Relaxed structures from a DFT study of the reaction Hf(NMe2)4 → Hf(NMe2)3* + NMe2* (dissociative adsorption) on bare anatase TiO2(101)

They can include metastable forms and reference structures, such as a clean host or a free molecule. Learned potentials proposed many of the starting structures, and made any amorphous part.

A slab (C8H24HfN4O96Ti48), relaxed in r2SCAN+rVV10 with the first 36 atoms held:
181
Lattice="11.3252 0 0 0 10.2475 0 0 0 30" pbc="T T F"
O 3.773 1.525 6
O 7.548 1.525 6
O 11.323 1.525 6
O 1.886 6.649 6
O 5.661 6.649 6
O 9.436 6.649 6
O 1.886 3.627 6.66
O 5.661 3.627 6.66
O 9.436 3.627 6.66
O 3.773 8.751 6.66
O 7.548 8.751 6.66
O 11.323 8.751 6.66
Ti 3.774 3.12 6.878
Ti 7.549 3.12 6.878
Ti 11.324 3.12 6.878
Ti 1.886 8.243 6.878
Ti 5.661 8.243 6.878
Ti 9.436 8.243 6.878
Ti 3.773 0.345 7.408
Ti 7.548 0.345 7.408
Ti 11.323 0.345 7.408
O 3.773 5.083 7.402
O 7.548 5.083 7.402
O 11.324 5.083 7.402
Ti 1.885 5.469 7.408
Ti 5.66 5.469 7.408
Ti 9.435 5.469 7.408
O 1.886 10.207 7.402
O 5.661 10.207 7.402
O 9.436 10.207 7.402
O 3.774 2.171 8.378
O 7.549 2.171 8.378
O 11.324 2.171 8.378
O 1.886 7.295 8.378
O 5.661 7.295 8.378
O 9.436 7.295 8.378
O -0.001 10.168 9.447
O 7.546 10.168 9.448
O 1.887 5.037 9.458
O 5.661 5.037 9.459
O 9.436 5.04 9.451
O 3.773 10.164 9.464
Ti 3.775 1.647 10.31
Ti 0 1.679 10.318
Ti 7.547 1.678 10.318
Ti 1.89 6.787 10.311
Ti 5.657 6.785 10.312
Ti 9.436 6.799 10.32
O 1.887 2.071 10.37
O 5.662 2.071 10.371
O 9.436 2.076 10.367
O 0.001 7.192 10.37
O 3.773 7.191 10.38
O 7.545 7.192 10.371
O 3.775 3.566 10.948
O 1.886 8.687 10.941
O 5.66 8.688 10.941
O 9.435 8.69 10.934
O 0 3.564 10.954
O 7.548 3.564 10.955
Ti 1.896 3.936 11.013
Ti 5.652 3.938 11.017
Ti 9.436 3.955 10.99
Ti 0.003 9.074 10.98
Ti 3.773 9.061 11.048
Ti 7.542 9.073 10.981
O 0.003 0.616 11.839
O 7.548 0.616 11.841
O 1.894 5.732 11.845
O 5.652 5.733 11.848
O 9.436 5.74 11.841
O 3.777 0.627 11.852
O 7.543 8.667 12.947
O 11.322 8.669 12.945
O 1.903 3.526 12.986
O 5.648 3.527 12.992
O 9.435 3.546 12.965
O 3.772 8.674 12.985
Ti 0.004 0.217 13.793
Ti 3.777 0.186 13.799
Ti 7.548 0.218 13.793
Ti 1.893 5.322 13.778
Ti 5.653 5.321 13.785
Ti 9.435 5.336 13.809
O 7.546 5.716 13.846
O 11.323 5.714 13.847
O 1.889 0.603 13.872
O 5.665 0.608 13.874
O 9.438 0.592 13.857
O 3.772 5.706 13.896
O 7.557 2.08 14.445
O 11.32 2.082 14.43
O 1.883 7.208 14.425
O 5.658 7.206 14.439
O 9.434 7.21 14.419
O 3.776 2.082 14.534
Ti 9.438 2.488 14.479
Ti 0.007 7.602 14.453
Ti 7.537 7.602 14.456
Ti 1.89 2.46 14.561
Ti 5.659 2.463 14.569
Ti 3.771 7.571 14.615
O 1.861 4.264 15.346
O 0.013 9.365 15.334
O 7.546 9.362 15.335
O 5.691 4.27 15.353
O 9.437 4.256 15.362
O 3.785 9.414 15.35
O 9.457 2.017 16.425
O 7.553 7.125 16.416
O 11.308 7.131 16.407
O 1.782 2.06 16.523
O 5.757 2.073 16.528
O 3.742 7.211 16.484
O 3.783 4.419 17.227
Ti 1.946 3.911 17.286
Ti 5.615 3.918 17.303
Ti 3.768 8.915 17.317
Ti 7.583 8.943 17.331
Ti 11.31 8.943 17.333
O 9.447 9.334 17.341
Ti 9.439 3.843 17.388
O 0.006 4.203 17.449
O 7.542 4.215 17.435
O 1.887 9.435 17.387
O 5.67 9.428 17.375
Ti 9.449 1.069 17.914
Ti 7.549 6.18 17.926
Ti 11.32 6.177 17.909
Ti 5.74 0.959 18.046
O 7.604 0.548 18.126
Ti 1.825 0.99 18.069
O 1.846 5.727 18.107
O 11.289 0.544 18.169
O 5.704 5.72 18.189
O 9.436 5.672 18.164
O 3.777 0.609 18.304
Ti 3.763 6.13 18.332
O 9.429 2.647 18.812
O 2.314 2.852 18.797
O 5.265 2.856 18.819
O 7.568 7.808 18.779
O 11.316 7.797 18.77
O 3.8 7.935 18.817
Hf 3.817 2.044 20.046
N 1.906 0.835 20.227
N 5.689 0.798 20.165
N 3.585 5.624 20.211
H 2.612 9.083 20.153
H 4.708 9.178 20.228
H 7.03 2.42 20.424
H 1.686 4.734 20.361
H 0.698 2.562 20.47
H 5.425 6.615 20.541
H 0.892 9.243 20.499
H 6.422 9.106 20.609
H 7.734 0.816 20.672
H 11.175 1.025 20.676
C 1.877 9.687 20.68
C 5.512 9.707 20.728
C 6.834 1.426 20.824
C 0.792 1.552 20.865
C 2.328 5.42 20.91
H 1.789 6.373 21.044
C 4.477 6.423 21.044
H 4.017 7.394 21.27
H 5.355 3.917 21.649
H 2.078 9.616 21.758
H 5.286 9.776 21.803
H 6.662 1.498 21.903
H 2.502 4.994 21.906
H 0.925 1.612 21.95
N 3.885 2.455 22.044
H 4.682 5.93 21.996
C 4.852 3.437 22.494
H 2.66 0.963 22.879
H 5.622 2.985 23.134
H 4.368 4.227 23.085
C 3.303 1.785 23.186
H 4.084 1.37 23.84
H 2.704 2.475 23.799
